Relaxed structures: Al0.3125Ga0.6875As/In0.0625Ga0.9375As0.75P0.25 on GaAs(110)

Each layer is strained to the substrate's lattice, and an alloy is one quasirandom cell.

A superlattice of the two layers (Al10As56Ga52In2P8), relaxed in r2SCAN:
128
Lattice="7.9917 0 0 0 11.302 0 0 0 31.8656" pbc="T T T"
Al 0.001 0.013 1.022
Al 3.995 0.01 0.986
As 1.998 4.247 1.001
As 5.994 4.245 1.004
Ga 3.998 5.657 1
Ga 7.99 5.662 0.984
As 1.996 9.904 1.01
As 5.995 9.903 1
As 0 1.426 3.014
As 3.996 1.422 2.993
Ga 1.999 2.844 3.006
Ga 5.993 2.842 3.009
As 0.002 7.074 2.992
As 3.993 7.072 2.998
Al 2 8.487 3.002
Ga 5.991 8.481 3
Al -0.001 0.015 5.006
Ga 3.998 0.012 5.001
As 1.999 4.254 5.005
As 5.993 4.254 5.005
Ga 3.997 5.666 5
Ga 7.99 5.667 4.998
As 1.995 9.9 5
As 5.996 9.899 5.002
As 0 1.427 6.995
As 3.995 1.422 7.008
Al 1.998 2.839 7
Ga 5.991 2.84 7
As -0.001 7.074 7.004
As 3.996 7.074 7.001
Ga 2 8.487 7.001
Ga 5.991 8.487 7.006
Al 3.997 0.005 9.007
Al 7.99 0.007 8.981
As 2 4.25 9
As 5.992 4.25 9
Ga 3.997 5.666 9.002
Ga 7.991 5.664 9.011
As 1.997 9.901 9.002
As 5.995 9.898 9.013
As 0.001 1.417 10.97
As 3.994 1.416 11.014
Ga 1.997 2.841 11.001
Ga 5.994 2.831 10.995
As 0.003 7.073 11.019
As 3.993 7.082 10.997
Al 1.997 8.492 11.002
Ga 5.994 8.482 11.019
Ga 3.999 0.008 13.027
Al 7.989 0.016 12.967
As 2.004 4.25 13.002
As 5.989 4.25 12.984
Ga 4 5.655 12.979
Ga 7.987 5.664 13.026
As 1.994 9.898 13.005
As 5.997 9.895 13.028
As 7.989 1.49 14.894
Al 2.019 2.845 15.004
Ga 5.974 2.858 14.989
As 4.002 7.031 14.994
As 7.98 7.072 15.041
Ga 2.019 8.445 14.981
Ga 5.964 8.483 15.039
As 4.004 1.397 15.051
As 2.007 4.247 17.011
As 5.986 4.246 17.011
Ga 3.996 5.676 17.043
As 2.1 9.786 17.006
P 5.892 9.78 17.018
In 7.95 11.232 16.968
Ga 0 5.668 17.063
Ga 4.044 11.265 17.061
P 4.006 1.391 18.975
As 7.99 1.472 19.036
Ga 2.061 2.791 18.979
Ga 5.936 2.797 18.986
P 4.001 7.046 18.983
P 7.984 7.068 18.978
Ga 2.011 8.37 18.987
Ga 5.977 8.403 18.952
Ga 4 0.013 20.911
As 2.018 4.262 20.934
As 5.976 4.263 20.934
Ga 4.002 5.68 20.909
Ga 7.986 5.675 20.906
As 2.006 9.871 20.934
As 5.986 9.87 20.936
Ga 7.991 11.282 20.943
As 4.006 1.392 22.949
As 7.989 1.472 22.867
Ga 2.018 2.847 22.933
Ga 5.979 2.855 22.927
As 4 7.038 22.934
As 7.98 7.067 22.945
Ga 2.016 8.449 22.926
Ga 5.964 8.485 22.965
As 2.004 4.242 24.944
As 5.988 4.243 24.947
As 2.098 9.79 24.948
P 5.892 9.785 24.94
Ga 0 5.667 24.971
Ga 3.995 5.67 24.973
In 7.95 11.239 24.952
Ga 4.042 11.268 24.971
P 4.006 1.395 26.886
Ga 2.062 2.792 26.914
Ga 5.934 2.804 26.927
P 4.001 7.037 26.917
P 7.982 7.069 26.886
Ga 2.012 8.365 26.92
Ga 5.973 8.401 26.867
As 7.988 1.481 27.019
Ga 3.998 0.017 28.819
Ga 7.988 5.676 28.81
As 5.985 9.874 28.843
As 2.012 4.265 28.867
As 5.98 4.264 28.882
Ga 3.999 5.688 28.859
As 2.007 9.874 28.861
Ga -0.001 11.28 28.917
As 3.995 1.416 30.84
As 0.001 7.07 30.839
As 0 1.416 30.895
Ga 1.998 2.842 30.861
Ga 5.994 2.837 30.868
As 3.995 7.078 30.872
Ga 2 8.489 30.876
Ga 5.992 8.488 30.864
